Relaxed crystal structures

Ca2CoFe2N3 (Cmm2), relaxed in r2SCAN:
{"group": "Cmm2", "cell": {"a": 5.498, "b": 12.454, "c": 3.561}, "sites": [["Ca", "4e", 0, 0.3377, 0], ["Co", "2a", 0, 0, 0.0485], ["Fe", "4e", 0, 0.1526, 0.5024], ["N", "2a", 0, 0, 0.5611], ["N", "4c", 0.25, 0.25, 0.4985]]}

Ca2CoFe2N3 (C2/c), relaxed in r2SCAN:
{"group": "C2/c", "cell": {"a": 6.545, "b": 10.851, "c": 6.142, "beta": 93.29}, "sites": [["Ca", "8f", 0.7435, 0.0699, 0.897], ["Co", "4e", 0, 0.3283, 0.75], ["Fe", "8f", 0.8748, 0.1986, 0.395], ["N", "4e", 0, 0.0737, 0.25], ["N", "8f", 0.8702, 0.3652, 0.4844]]}

Ca2CoFe2N3 (Immm), relaxed in r2SCAN:
{"group": "Immm", "cell": {"a": 3.481, "b": 3.399, "c": 17.507}, "sites": [["Ca", "4i", 0.5, 0.5, 0.1038], ["Co", "2a", 0, 0, 0], ["Fe", "4j", 0.5, 0, 0.2498], ["N", "2b", 0.5, 0, 0], ["N", "4i", 0, 0, 0.1892]]}

Ca2CoFe2N3 (Cc), relaxed in r2SCAN:
{"group": "Cc", "cell": {"a": 6.548, "b": 10.878, "c": 6.105, "beta": 94.74}, "sites": [["Ca", "4a", 0.7435, 0.0708, 0.897], ["Ca", "4a", 0.2424, 0.0669, 0.6079], ["Fe", "4a", -0.0145, 0.3204, 0.7587], ["Fe", "4a", 0.862, 0.2011, 0.3971], ["Co", "4a", 0.1247, 0.2018, 0.1205], ["N", "4a", -0.0099, 0.0795, 0.2505], ["N", "4a", 0.8742, 0.3664, 0.482], ["N", "4a", 0.1296, 0.3692, 0.0183]]}

Ca2CoFe2N3 (Pccn), relaxed in r2SCAN:
{"group": "Pccn", "cell": {"a": 6.259, "b": 6.619, "c": 11.023}, "sites": [["Ca", "8e", 0.8857, 0.4708, 0.8195], ["Co", "4c", 0.75, 0.75, 0.0828], ["Fe", "8e", 0.3982, 0.6269, 0.9519], ["N", "4d", 0.25, 0.75, 0.8328], ["N", "8e", 0.4972, 0.6182, 0.1139]]}

Ca2CoFe2N3 (C2/m), relaxed in r2SCAN:
{"group": "C2/m", "cell": {"a": 11.193, "b": 3.382, "c": 7.673, "beta": 125.41}, "sites": [["Ca", "4i", 0.7997, 0.5, 0.8271], ["Co", "2d", 0, 0.5, 0.5], ["Fe", "4i", 0.0224, 0, 0.781], ["N", "2a", 0, 0, 0], ["N", "4i", 0.1089, 0.5, 0.7894]]}

Ca2CuZn2N3 (C2/m), no spin, relaxed in r2SCAN:
{"group": "C2/m", "cell": {"a": 11.32, "b": 3.435, "c": 8.243, "beta": 127.55}, "sites": [["Ca", "4i", 0.8098, 0.5, 0.8608], ["Cu", "2d", 0, 0.5, 0.5], ["Zn", "4i", 0.025, 0, 0.7843], ["N", "2a", 0, 0, 0], ["N", "4i", 0.116, 0.5, 0.7816]]}

Ca2CuZn2N3 (C2/c), no spin, relaxed in r2SCAN:
{"group": "C2/c", "cell": {"a": 6.67, "b": 11.288, "c": 6.265, "beta": 99.62}, "sites": [["Ca", "8f", 0.7398, 0.0556, 0.9026], ["Cu", "4e", 0, 0.3426, 0.75], ["Zn", "8f", 0.8745, 0.1977, 0.3937], ["N", "4e", 0, 0.0734, 0.25], ["N", "8f", 0.8815, 0.3667, 0.4643]]}

Ca2CoFe2N3 (Fddd), relaxed in r2SCAN:
{"group": "Fddd", "origin": 1, "cell": {"a": 9.397, "b": 8.519, "c": 22.386}, "sites": [["Ca", "32h", 0.2001, 0.55, 0.9077], ["Co", "16g", 0, 0, 0.9471], ["Fe", "32h", 0.1183, 0.2332, 0.9777], ["N", "16g", 0.25, 0.25, 0.9168], ["N", "32h", 0.9329, 0.211, 0.9398]]}
